Relaxed structures: Fm-3m BaF2(110) on P4/nmm AcOBr(001)

2 cells of BaF2(110) on 3 of AcOBr(001), with [1-10] along [100]; the film is strained by +4.7% and −1.3% in the plane and −1.6% along its normal. The learned potential PET-MAD placed the film on the substrate, for up to three pairs of terminations. DFT then relaxed up to 6 Å on each side of the interface, with the rest of the substrate held and the rest of the film rigid, and the same atoms of each slab alone.

The interface (18 Ac, 18 Ba, 18 Br, 36 F and 18 O atoms), relaxed in r2SCAN+rVV10:
108
Lattice="4.2947 0 0 0 12.8842 0 0 0 53.76" pbc="T T F"
Br 2.14 0.006 6.738
Br 2.14 4.301 6.738
Br 2.14 8.596 6.738
Ac 0.003 2.153 8.295
Ac 0.003 6.448 8.295
Ac 0.003 10.743 8.295
O 0.008 0.003 9.523
O 2.153 2.152 9.522
O 0.008 4.298 9.523
O 2.153 6.447 9.522
O 0.008 8.593 9.523
O 2.153 10.742 9.522
Ac 2.152 0.003 10.766
Ac 2.152 4.298 10.766
Ac 2.152 8.593 10.766
Br 0 2.147 12.226
Br 0 6.442 12.226
Br 0 10.737 12.226
Br 2.147 0 14.247
Br 2.147 4.295 14.247
Br 2.147 8.589 14.247
Ac 0 2.147 15.738
Ac 0 6.442 15.738
Ac 0 10.737 15.738
O 0 0 16.985
O 2.147 2.147 16.985
O 0 4.295 16.985
O 2.147 6.442 16.985
O 0 8.589 16.985
O 2.147 10.737 16.985
Ac 2.147 0 18.232
Ac 2.147 4.295 18.232
Ac 2.147 8.589 18.232
Br 0 2.147 19.723
Br 0 6.442 19.723
Br 0 10.737 19.723
Br 2.147 0 21.744
Br 2.147 4.295 21.744
Br 2.147 8.589 21.744
Ac 0 2.147 23.217
Ac 0 6.426 23.224
Ac 0 10.753 23.223
O 0 8.59 24.439
O 4.294 0.02 24.473
O 2.147 2.147 24.463
O 4.294 4.274 24.473
O 2.147 6.426 24.457
O 2.147 10.753 24.456
Ac 2.147 0.03 25.72
Ac 2.147 4.265 25.721
Ac 2.147 8.59 25.67
Br 0 6.473 27.129
Br 0 10.706 27.131
Br 4.294 2.146 27.31
F 2.139 0.408 29.928
F 2.139 3.91 29.927
F 2.14 6.877 30.09
F 2.14 10.326 30.091
Ba 4.287 5.386 30.209
Ba 4.287 11.817 30.206
Ba 2.138 2.159 32.001
Ba 2.139 8.602 32.087
F 4.286 0.585 32.163
F 4.286 3.733 32.164
F 4.286 7.001 32.205
F 4.286 10.204 32.204
F 2.138 0.566 34.246
F 2.138 3.754 34.246
Ba 4.285 5.369 34.317
F 2.138 6.976 34.289
F 2.138 10.227 34.289
Ba 4.285 11.834 34.317
F 4.285 0.549 36.425
Ba 2.138 2.16 36.425
F 4.285 3.77 36.425
F 4.285 6.991 36.425
Ba 2.138 8.602 36.425
F 4.285 10.212 36.425
F 2.138 0.549 38.567
F 2.138 3.77 38.567
Ba 4.285 5.381 38.567
F 2.138 6.991 38.567
F 2.138 10.212 38.567
Ba 4.285 11.823 38.567
F 4.285 0.549 40.709
Ba 2.138 2.16 40.709
F 4.285 3.77 40.709
F 4.285 6.991 40.709
Ba 2.138 8.602 40.709
F 4.285 10.212 40.709
Ba 4.283 5.381 42.837
Ba 4.283 11.823 42.837
F 2.137 0.553 42.874
F 2.138 3.765 42.875
F 2.137 6.995 42.874
F 2.138 10.207 42.875
F 4.287 0.547 44.989
F 4.285 3.774 44.99
F 4.287 6.99 44.989
F 4.285 10.216 44.99
Ba 2.136 2.16 45.096
Ba 2.136 8.603 45.096
Ba 4.285 5.38 46.999
Ba 4.285 11.822 46.999
F 2.139 0.4 47.096
F 2.14 3.915 47.109
F 2.139 6.842 47.096
F 2.14 10.357 47.109

The strained slab of Fm-3m BaF2(110) alone (18 Ba and 36 F atoms), relaxed in r2SCAN+rVV10:
54
Lattice="4.2947 0 0 0 12.8842 0 0 0 30.24" pbc="T T F"
F 2.138 0.405 6.59
F 2.14 3.914 6.578
F 2.139 6.847 6.588
F 2.137 10.359 6.576
Ba 4.282 5.382 6.689
Ba 4.284 11.826 6.69
Ba 2.135 2.163 8.588
Ba 2.134 8.605 8.586
F 4.285 0.552 8.699
F 4.282 3.774 8.697
F 4.286 6.995 8.697
F 4.281 10.217 8.696
F 2.134 0.555 10.819
F 2.135 3.768 10.817
F 2.137 6.995 10.818
F 2.137 10.211 10.816
Ba 4.28 5.381 10.854
Ba 4.278 11.823 10.854
F 4.283 0.549 12.981
Ba 2.135 2.16 12.981
F 4.283 3.77 12.981
F 4.283 6.991 12.981
Ba 2.135 8.602 12.981
F 4.283 10.212 12.981
F 2.135 0.549 15.123
F 2.135 3.77 15.123
Ba 4.283 5.381 15.123
F 2.135 6.991 15.123
F 2.135 10.212 15.123
Ba 4.283 11.823 15.123
F 4.283 0.549 17.265
Ba 2.135 2.16 17.265
F 4.283 3.77 17.265
F 4.283 6.991 17.265
Ba 2.135 8.602 17.265
F 4.283 10.212 17.265
F 2.135 0.553 19.43
F 2.136 3.765 19.43
Ba 4.281 5.381 19.393
F 2.135 6.995 19.43
F 2.136 10.207 19.43
Ba 4.281 11.823 19.393
F 4.284 0.548 21.545
F 4.282 3.774 21.546
F 4.284 6.99 21.545
F 4.282 10.216 21.546
Ba 2.133 2.161 21.652
Ba 2.133 8.603 21.652
Ba 4.282 5.38 23.555
Ba 4.282 11.822 23.555
F 2.137 0.4 23.652
F 2.138 3.915 23.664
F 2.137 6.842 23.652
F 2.138 10.357 23.664
